Relaxed structures from a DFT study of SiH2N(CH3)2 adsorbed on Si-terminated HfSi(210) (axes b < c < a)

They can include metastable forms and reference structures, such as a clean host or a free molecule. Learned potentials proposed many of the starting structures, and made any amorphous part.

A slab (C2H8Hf24NSi25), relaxed in rev-vdW-DF2 with the first 20 atoms held:
60
Lattice="11.48 0 0 -4.7718 9.3161 0 0 0 22.5" pbc="T T F"
Si 0.788 1.233 6
Si 4.815 4.577 6
Si -1.598 5.891 6
Si 2.429 9.235 6
Hf 9.566 1.217 6.156
Hf 3.223 2.393 6.156
Hf 7.18 5.875 6.156
Hf 0.837 7.051 6.156
Hf 6.514 2.595 6.669
Hf 0.172 3.771 6.669
Hf 4.129 7.253 6.669
Hf -2.214 8.428 6.669
Si 4.923 0.411 6.825
Si 8.95 3.754 6.825
Si 2.537 5.069 6.825
Si 6.564 8.412 6.825
Si 2.329 3.303 8.543
Si 7.395 4.618 8.543
Si -0.057 7.961 8.543
Si 5.009 9.276 8.543
Hf 2.297 9.285 8.742
Hf 0.734 1.105 8.767
Hf 4.683 4.624 8.756
Hf -1.648 5.769 8.759
Hf 4.026 1.337 9.244
Hf 1.645 5.996 9.237
Hf 9.166 2.473 9.265
Si 0.07 3.757 9.345
Hf 6.793 7.142 9.253
Si -2.311 8.418 9.35
Si 6.441 2.531 9.38
Si 4.064 7.196 9.353
Hf 2.244 3.351 11.181
Hf 7.323 4.577 11.177
Hf -0.149 8.011 11.172
Hf 4.986 9.177 11.245
Si -0.121 2.098 11.338
Si 4.942 3.324 11.343
Si -2.53 6.745 11.341
Si 2.548 7.996 11.27
Hf 1.591 0.089 11.628
Hf -0.738 4.802 11.609
Hf 4.365 5.905 11.609
Hf 6.721 1.243 11.754
Si 9.06 2.721 12.001
Si 3.97 1.192 12.068
Si 1.638 5.878 12.062
Si 6.669 7.189 12.07
H 4.75 8.927 13.32
Si 9.032 1.073 13.653
N 7.256 0.945 14.047
H 2.496 8.136 14.149
H 7.044 3.038 14.403
H 0.999 8.909 14.727
C 2.097 8.992 14.708
H 9.737 1.396 14.939
H 5.662 2.035 14.925
C 6.76 2.083 14.866
H 2.479 8.966 15.745
H 7.179 2.039 15.888

A slab (C2H8Hf24NSi25), relaxed in rev-vdW-DF2 with the first 20 atoms held:
60
Lattice="11.48 0 0 -4.7718 9.3161 0 0 0 22.5" pbc="T T F"
Si 0.788 1.233 6
Si 4.815 4.577 6
Si -1.598 5.891 6
Si 2.429 9.235 6
Hf 9.566 1.217 6.156
Hf 3.223 2.393 6.156
Hf 7.18 5.875 6.156
Hf 0.837 7.051 6.156
Hf 6.514 2.595 6.669
Hf 0.172 3.771 6.669
Hf 4.129 7.253 6.669
Hf -2.214 8.428 6.669
Si 4.923 0.411 6.825
Si 8.95 3.754 6.825
Si 2.537 5.069 6.825
Si 6.564 8.412 6.825
Si 2.329 3.303 8.543
Si 7.395 4.618 8.543
Si -0.057 7.961 8.543
Si 5.009 9.276 8.543
Hf 2.308 9.301 8.73
Hf 0.738 1.114 8.755
Hf 4.689 4.606 8.774
Hf -1.65 5.776 8.756
Hf 9.174 2.491 9.241
Hf 1.639 5.987 9.207
Hf 6.797 7.134 9.25
Hf 4.04 1.346 9.254
Si 0.069 3.762 9.342
Si -2.318 8.424 9.345
Si 6.465 2.528 9.445
Si 4.082 7.168 9.375
Si 2.485 7.95 11.104
Hf 2.247 3.362 11.178
Hf 7.366 4.568 11.204
Hf -0.182 8.012 11.166
Hf 4.979 9.207 11.172
Si -0.141 2.1 11.34
Si -2.536 6.751 11.346
Si 4.964 3.356 11.414
Hf 1.592 0.105 11.623
Hf -0.805 4.763 11.604
Hf 4.313 6.004 11.785
Hf 6.802 1.139 11.891
Si 9.053 2.615 12.007
Si 1.565 5.861 12.014
Si 3.98 1.224 12.074
Si 6.683 7.232 12.065
Si 4.016 8.55 13.545
H 3.69 6.981 13.667
N 7.192 0.134 14.016
H 1.089 7.787 13.969
H 8.397 1.786 14.648
C 1.365 8.614 14.637
H 0.468 9.224 14.832
H 4.762 8.689 14.851
C 7.52 1.217 14.985
H 6.663 1.908 15.07
H 1.726 8.189 15.592
H 7.733 0.793 15.982

A slab (C2H8Hf24NSi25), relaxed in rev-vdW-DF2 with the first 20 atoms held:
60
Lattice="11.48 0 0 -4.7718 9.3161 0 0 0 22.5" pbc="T T F"
Si 0.788 1.233 6
Si 4.815 4.577 6
Si -1.598 5.891 6
Si 2.429 9.235 6
Hf 9.566 1.217 6.156
Hf 3.223 2.393 6.156
Hf 7.18 5.875 6.156
Hf 0.837 7.051 6.156
Hf 6.514 2.595 6.669
Hf 0.172 3.771 6.669
Hf 4.129 7.253 6.669
Hf -2.214 8.428 6.669
Si 4.923 0.411 6.825
Si 8.95 3.754 6.825
Si 2.537 5.069 6.825
Si 6.564 8.412 6.825
Si 2.329 3.303 8.543
Si 7.395 4.618 8.543
Si -0.057 7.961 8.543
Si 5.009 9.276 8.543
Hf 0.74 1.102 8.755
Hf 4.685 4.615 8.757
Hf -1.65 5.767 8.765
Hf 2.302 9.271 8.753
Hf 4.024 1.333 9.242
Hf 9.181 2.484 9.241
Hf 1.639 5.993 9.243
Si 6.45 2.522 9.345
Si 0.079 3.758 9.34
Hf 6.794 7.163 9.254
Si 4.059 7.181 9.356
Si -2.306 8.42 9.375
Hf 2.24 3.332 11.177
Hf 7.393 4.482 11.18
Hf -0.141 7.994 11.183
Hf 4.975 9.173 11.243
Si -0.148 2.075 11.281
Si 4.957 3.315 11.341
Si -2.491 6.721 11.335
Si 2.55 7.968 11.339
Hf 6.743 1.24 11.617
Hf -0.794 4.724 11.619
Hf 4.295 5.869 11.614
Hf 1.59 0.09 11.755
Si 9.044 2.551 12.043
Si 6.658 7.027 11.973
Si 4.011 1.195 12.059
Si 1.586 5.839 12.076
H 9.824 0.165 13.336
Si 6.218 8.489 13.678
N 1.015 0.13 14.058
H -0.006 1.99 14.176
H -2.601 7.684 14.391
C 0.773 1.434 14.715
H 1.698 2.032 14.7
C -2.787 8.66 14.863
H -1.833 9.207 14.92
H 5.803 7.882 14.987
H 0.457 1.285 15.764
H -3.173 8.495 15.886

A slab (C2H8Hf24NSi25), relaxed in rev-vdW-DF2 with the first 20 atoms held:
60
Lattice="11.48 0 0 -4.7718 9.3161 0 0 0 22.5" pbc="T T F"
Si 0.788 1.233 6
Si 4.815 4.577 6
Si -1.598 5.891 6
Si 2.429 9.235 6
Hf 9.566 1.217 6.156
Hf 3.223 2.393 6.156
Hf 7.18 5.875 6.156
Hf 0.837 7.051 6.156
Hf 6.514 2.595 6.669
Hf 0.172 3.771 6.669
Hf 4.129 7.253 6.669
Hf -2.214 8.428 6.669
Si 4.923 0.411 6.825
Si 8.95 3.754 6.825
Si 2.537 5.069 6.825
Si 6.564 8.412 6.825
Si 2.329 3.303 8.543
Si 7.395 4.618 8.543
Si -0.057 7.961 8.543
Si 5.009 9.276 8.543
Hf 4.695 4.604 8.748
Hf 0.734 1.114 8.776
Hf -1.637 5.763 8.753
Hf 2.299 9.264 8.754
Hf 4.027 1.346 9.236
Hf 9.182 2.49 9.246
Hf 1.646 5.994 9.233
Hf 6.789 7.146 9.231
Si 4.069 7.177 9.349
Si -2.302 8.423 9.349
Si 6.452 2.516 9.353
Si 0.079 3.768 9.409
Hf 2.26 3.301 11.181
Hf 7.368 4.511 11.178
Si -2.585 6.721 11.223
Hf -0.158 7.948 11.214
Hf 4.997 9.185 11.184
Si -0.141 2.082 11.38
Si 4.956 3.303 11.353
Si 2.581 7.969 11.357
Hf 1.598 0.082 11.645
Hf 6.741 1.225 11.62
Hf 4.39 5.889 11.605
Hf -0.797 4.816 11.846
Si 9.037 2.511 12.038
Si 1.716 5.8 11.983
Si 4.007 1.163 12.059
Si 6.669 7.201 12.065
Si -0.701 7.063 13.804
N -1.02 5.225 14.095
H 8.338 5.463 14.147
H -1.935 7.638 14.458
H 1.016 4.794 14.569
C -2.343 4.981 14.727
H 8.941 3.898 14.765
H 0.418 7.327 14.778
H -0.134 3.461 14.886
C 0.009 4.554 14.932
H -2.356 5.392 15.753
H -0.08 4.884 15.982

A slab (C2H8Hf24NSi25), relaxed in rev-vdW-DF2 with the first 20 atoms held:
60
Lattice="11.48 0 0 -4.7718 9.3161 0 0 0 22.5" pbc="T T F"
Si 0.788 1.233 6
Si 4.815 4.577 6
Si -1.598 5.891 6
Si 2.429 9.235 6
Hf 9.566 1.217 6.156
Hf 3.223 2.393 6.156
Hf 7.18 5.875 6.156
Hf 0.837 7.051 6.156
Hf 6.514 2.595 6.669
Hf 0.172 3.771 6.669
Hf 4.129 7.253 6.669
Hf -2.214 8.428 6.669
Si 4.923 0.411 6.825
Si 8.95 3.754 6.825
Si 2.537 5.069 6.825
Si 6.564 8.412 6.825
Si 2.329 3.303 8.543
Si 7.395 4.618 8.543
Si -0.057 7.961 8.543
Si 5.009 9.276 8.543
Hf 0.737 1.109 8.759
Hf 4.679 4.604 8.787
Hf -1.651 5.764 8.754
Hf 2.3 9.257 8.758
Hf 1.642 6.002 9.215
Hf 6.784 7.143 9.243
Hf 4.029 1.348 9.253
Si 6.468 2.515 9.332
Hf 9.185 2.49 9.252
Si -2.312 8.418 9.339
Si 0.077 3.762 9.352
Si 4.066 7.178 9.389
Hf 7.367 4.523 11.186
Hf -0.153 7.976 11.164
Hf 4.977 9.191 11.193
Si -0.161 2.067 11.346
Hf 2.22 3.334 11.267
Si 4.99 3.289 11.272
Si -2.541 6.732 11.33
Si 2.573 7.976 11.351
Hf 1.586 0.073 11.613
Hf 6.751 1.233 11.607
Hf -0.819 4.738 11.62
Hf 4.355 5.883 11.772
Si 4.011 1.132 12.037
Si 1.536 5.895 11.967
Si 6.663 7.222 12.042
Si 9.035 2.538 12.077
H 2.211 3.484 13.497
Si 3.768 3.646 13.471
N 4.221 5.326 14.074
H 6.254 4.702 14.273
H 4.354 2.776 14.534
H 2.224 5.965 14.462
C 5.503 5.284 14.825
C 3.224 6.036 14.909
H 5.89 6.307 14.949
H 3.493 7.104 14.982
H 5.352 4.825 15.818
H 3.199 5.606 15.927
